Relaxed crystal structures

CoNiAs4 (P2/m), relaxed in r2SCAN:
{"group": "P2/m", "cell": {"a": 4.881, "b": 3.36, "c": 5.794, "beta": 90.1}, "sites": [["Co", "1a", 0, 0, 0], ["Ni", "1h", 0.5, 0.5, 0.5], ["As", "2m", 0.1927, 0, 0.3645], ["As", "2n", 0.3006, 0.5, 0.8715]]}

RbNiAs (C2/m), relaxed in r2SCAN:
{"group": "C2/m", "cell": {"a": 13.203, "b": 4.115, "c": 6.411, "beta": 106.68}, "sites": [["Rb", "4i", 0.0989, 0, 0.3087], ["Ni", "4i", 0.208, 0, 0.9029], ["As", "4i", 0.3606, 0, 0.1838]]}

RbNiAs (P4/nmm), relaxed in r2SCAN:
{"group": "P4/nmm", "origin": 2, "cell": {"a": 4.078, "c": 11.058}, "sites": [["Rb", "2c", 0.25, 0.25, 0.7228], ["Ni", "2a", 0.75, 0.25, 0], ["As", "2c", 0.25, 0.25, 0.1023]]}

VNiAs (Pnma), relaxed in r2SCAN:
{"group": "Pnma", "cell": {"a": 6.081, "b": 3.7, "c": 7.058}, "sites": [["V", "4c", 0.0273, 0.25, 0.1722], ["Ni", "4c", 0.1442, 0.25, 0.5642], ["As", "4c", 0.2638, 0.25, 0.8758]]}

VNiAs (Pnma), relaxed in PBEsol:
{"group": "Pnma", "cell": {"a": 6.015, "b": 3.565, "c": 7.039}, "sites": [["V", "4c", 0.0274, 0.25, 0.1598], ["Ni", "4c", 0.1468, 0.25, 0.5626], ["As", "4c", 0.2689, 0.25, 0.8688]]}
